Relaxed surfaces of AgInSeTe (I212121)

Miller indices refer to the conventional cell with roughly a = 6.3 Å, b = 6.3 Å, c = 12.3 Å. A slab's termination, or an adsorbate's site, needn't be the most stable one. Unless it was free, the lattice is the bulk crystal's, which may come from another functional.

A (101) slab (6 Ag, 6 In, 6 Se and 6 Te atoms), relaxed in r2SCAN with the first 11 atoms held:
24
Lattice="6.289 0 0 -3.1445 6.9393 0 0 0 30.5773" pbc="T T F"
Se 0 0.556 12.017
Ag -1.572 5.502 12.88
Te 3.204 3.248 13.512
Ag 4.717 0.994 14.144
Se 0 5.941 15.007
In 1.572 3.935 15.673
Te -0.059 1.772 16.352
In -1.572 6.548 17.031
Se 3.144 4.542 17.697
Ag 4.717 2.549 18.56
Te 3.204 0.295 19.192
Te 2.677 6.219 7.375
Ag 1.572 0.663 8.259
Ag -2.016 4.625 8.859
Se 3.273 2.078 9.423
In 1.707 6.908 9.875
Te -0.003 4.792 10.684
In 1.555 2.557 11.368
Ag 1.876 5.225 19.964
Se 0.177 3.136 20.5
In 1.554 1.003 21.353
In 4.367 3.559 21.91
Te 3.051 5.924 22.359
Se 3.273 1.665 23.154

A (012) slab (10 Ag, 10 In, 10 Se and 10 Te atoms), relaxed in r2SCAN:
40
Lattice="6.4018 0 0 0 17.6023 0 0 0 23.4413" pbc="T T F"
Te 4.688 10.919 6.78
Se 4.965 6.733 7.199
Se 4.711 15.559 7.225
Te 4.81 2.269 7.25
Ag 5.715 13.235 7.803
In 6.049 8.966 8.002
In 6.021 4.584 8.088
Ag 6.083 17.536 8.095
Ag 3.346 7.015 9.319
Te 1.71 13.171 9.297
In 3.315 15.494 9.324
Ag 3.796 11.213 9.356
Se 1.762 0.043 9.629
In 3.256 2.151 9.582
Se 1.642 9.062 9.605
Te 1.835 4.618 9.672
In 0.197 13.263 11.619
Ag 6.372 0.147 11.66
Se 4.813 2.34 11.721
Te 4.83 6.84 11.693
Se 5.006 11.141 11.721
Te 4.83 15.443 11.748
Ag 6.372 4.533 11.781
In 0.197 9.02 11.823
Te 1.835 0.063 13.769
Se 1.762 4.637 13.813
Se 1.642 13.221 13.836
In 3.256 2.529 13.859
In 3.315 6.788 14.117
Te 1.71 9.112 14.144
Ag 3.796 11.07 14.086
Ag 3.346 15.268 14.123
Ag 6.083 4.747 15.346
In 6.021 0.097 15.353
In 6.049 13.317 15.439
Ag 5.715 9.048 15.638
Te 4.81 2.411 16.191
Se 4.711 6.724 16.216
Se 4.965 15.55 16.243
Te 4.688 11.364 16.661

A (110) slab (6 Ag, 6 In, 6 Se and 6 Te atoms), relaxed in r2SCAN with the first 8 atoms held:
24
Lattice="7.6186 0 0 -2.3331 7.2525 0 0 0 25.7174" pbc="T T F"
In 3.291 1.79 11.729
Te 3.34 4.583 11.686
Ag -1.601 5.356 11.729
Te 0.648 0.889 11.771
Se 4.47 0.906 13.913
Ag 6.934 1.961 13.972
Se -0.435 4.63 14.031
In 2.041 5.527 13.972
Te 3.276 4.506 6.721
Te 0.608 0.939 7.186
In 5.432 5.555 7.936
Ag 2.998 2.134 7.989
Ag 2.291 5.276 9.163
In 6.971 1.898 9.483
Se -0.4 4.522 9.493
Se 4.556 0.844 9.633
Te 0.885 1.102 16.163
Te 3.366 4.513 16.216
In -1.663 5.571 16.173
Ag 3.73 1.63 16.396
Ag 1.783 6.096 17.814
In 6.616 2.192 17.857
Se -0.509 4.692 18.33
Se 4.547 1.167 18.827

A (011) slab (6 Ag, 6 In, 6 Se and 6 Te atoms), relaxed in r2SCAN with the first 12 atoms held:
24
Lattice="6.4018 0 0 3.2009 6.9135 0 0 0 30.6324" pbc="T T F"
Se 7.918 4.172 11.454
Ag 3.201 6.107 12.231
Te 4.801 1.403 12.801
In 6.402 3.575 13.524
Se 4.886 5.602 14.254
In 3.201 0.715 14.984
Te 1.6 2.888 15.707
Ag 3.201 5.097 16.277
Se 4.717 0.119 17.054
Ag 6.402 2.054 17.832
Te 4.801 4.264 18.402
In 6.402 6.436 19.125
Te 8.057 5.359 7.195
Se 4.801 2.78 8.512
In 5.935 0.486 8.609
In 6.429 4.653 9.314
Te 1.731 0.011 10.183
Ag 3.28 2.337 10.635
Se 1.71 1.581 19.81
In 3.244 3.586 20.644
Te 8.113 5.875 21.305
Ag 6.124 1.587 21.438
Ag 6.194 4.382 22.302
Se 4.351 2.82 22.83
